Relaxed structures from a DFT study of the reaction Al(CH3CH(CH2)CH3)3* → Al(CH3CH(CH2)CH3)2* + CH3CH(CH2)CH3* on Al-terminated θ-CuAl2(001) precovered with 1.6 dmap per nm²

They can include metastable forms and reference structures, such as a clean host or a free molecule. Learned potentials proposed many of the starting structures, and made any amorphous part.

A slab (Al80C15Cu30H36N3O3), relaxed in rev-vdW-DF2 with the first 60 atoms held:
167
Lattice="13.5152 0 0 0 13.5152 0 0 0 27.5" pbc="T T F"
Al 2.275 0.068 6
Al 5.474 0.428 6
Al 13.447 2.275 6
Al 3.131 2.635 6
Al 7.681 2.771 6
Al 10.88 3.131 6
Al 5.338 4.978 6
Al 8.537 5.338 6
Al 13.087 5.474 6
Al 2.771 5.834 6
Al 10.744 7.681 6
Al 0.428 8.041 6
Al 4.978 8.177 6
Al 8.177 8.537 6
Al 2.635 10.384 6
Al 5.834 10.744 6
Al 10.384 10.88 6
Al 0.068 11.24 6
Al 8.041 13.087 6
Al 11.24 13.447 6
Cu 0 0 7.218
Cu 9.461 1.352 7.218
Cu 5.406 2.703 7.218
Cu 1.352 4.055 7.218
Cu 10.812 5.406 7.218
Cu 6.758 6.758 7.218
Cu 2.703 8.109 7.218
Cu 12.164 9.461 7.218
Cu 8.109 10.812 7.218
Cu 4.055 12.164 7.218
Al 3.987 0.924 8.435
Al 7.186 1.284 8.435
Al 11.736 1.419 8.435
Al 1.419 1.779 8.435
Al 9.393 3.627 8.435
Al 12.591 3.987 8.435
Al 3.627 4.122 8.435
Al 6.826 4.482 8.435
Al 1.284 6.33 8.435
Al 4.482 6.69 8.435
Al 9.033 6.826 8.435
Al 12.232 7.186 8.435
Al 6.69 9.033 8.435
Al 9.889 9.393 8.435
Al 0.924 9.529 8.435
Al 4.122 9.889 8.435
Al 12.096 11.736 8.435
Al 1.779 12.096 8.435
Al 6.33 12.232 8.435
Al 9.529 12.591 8.435
Cu 0 0 9.653
Cu 9.461 1.352 9.653
Cu 5.406 2.703 9.653
Cu 1.352 4.055 9.653
Cu 10.812 5.406 9.653
Cu 6.758 6.758 9.653
Cu 2.703 8.109 9.653
Cu 12.164 9.461 9.653
Cu 8.109 10.812 9.653
Cu 4.055 12.164 9.653
Al 7.703 2.853 10.724
Al 13.114 5.527 10.744
Al 5.802 10.677 10.717
Al 10.438 10.96 10.721
Al 2.287 0.083 10.784
Al 13.415 2.265 10.788
Al 3.122 2.6 10.766
Al 10.884 3.112 10.809
Al 5.293 4.999 10.778
Al 8.553 5.418 10.842
Al 2.768 5.834 10.791
Al 10.733 7.647 10.807
Al 0.447 8.033 10.811
Al 4.965 8.168 10.824
Al 8.201 8.502 10.81
Al 2.642 10.389 10.813
Al 0.118 11.22 10.764
Al 8.028 13.107 10.849
Al 11.277 13.507 10.83
Al 5.477 0.423 10.857
Cu 0.007 0.011 12.123
Cu 5.375 2.651 12.13
Cu 1.333 4.042 12.088
Cu 2.703 8.125 12.115
Cu 12.183 9.378 12.106
Cu 8.144 10.773 12.108
Cu 4.053 12.219 12.142
Cu 9.548 1.315 12.217
Cu 10.752 5.414 12.211
Cu 6.748 6.79 12.158
Al 12.555 3.87 12.836
Al 1.573 1.736 12.949
Al 9.89 9.256 12.852
Al 6.324 12.114 12.944
Al 7.235 1.338 13.019
Al 9.212 3.62 13.004
Al 3.612 4.166 13.008
Al 6.732 4.451 13.022
Al 12.421 7.066 13.028
Al 6.538 9.107 13.025
Al 12.198 11.621 13.043
Al 1.764 12.029 13.027
Al 9.704 12.453 12.98
Al 4.426 6.641 13.071
Al 0.931 9.542 13.111
Al 4.061 9.942 13.149
Al 1.389 6.283 13.155
Al 4.001 0.94 13.272
Al 11.722 0.915 13.51
Al 8.76 6.41 13.518
O 12.233 2.655 14.218
O 9.495 8.05 14.224
O 6.777 13.413 14.235
H 10.865 3.721 15.318
C 11.743 3.075 15.502
H 11.105 9.857 15.482
N 4.272 1.028 15.582
H 0.371 1.382 15.576
H 2.678 2.414 15.641
H 6.19 6.761 15.578
C 9.839 8.115 15.619
C 6.441 13.264 15.626
H 2.424 0.052 15.741
N 11.917 0.598 15.72
H 4.302 3.144 15.655
H 13.062 4.787 15.657
H 6.54 5.019 15.717
H 5.827 12.348 15.711
H 0.254 13.13 15.72
H 6.183 1.868 15.786
N 8.235 6.274 15.824
H 10.704 7.44 15.787
H 9.393 10.218 15.845
H 3.808 12.469 15.761
H 10.171 1.683 16.032
C 3.697 2.31 16.04
H 8.795 4.26 16.021
C 10.22 9.519 16.043
H 11.822 12.028 15.966
H 8.275 12.233 16.041
H 10.249 12.845 15.952
C 13.35 0.566 16.076
C 5.652 0.952 16.104
C 6.809 6.016 16.098
H 7.777 8.301 16.127
C 3.446 13.441 16.118
C 11.247 1.815 16.231
C 12.787 3.898 16.247
H 10.107 5.432 16.335
C 8.607 7.607 16.345
C 11.281 12.921 16.305
H 8.324 0.465 16.416
H 0.189 3.328 16.451
C 9.039 5.229 16.48
C 7.7 13.074 16.452
H 3.677 2.348 17.148
H 10.461 9.539 17.118
H 13.478 0.644 17.174
H 5.617 0.949 17.214
H 12.372 4.242 17.209
H 6.611 6.055 17.187
H 3.442 13.461 17.226
H 11.394 1.906 17.325
H 8.759 7.57 17.442
H 11.308 12.974 17.412
H 7.453 12.854 17.502
H 8.82 5.196 17.566
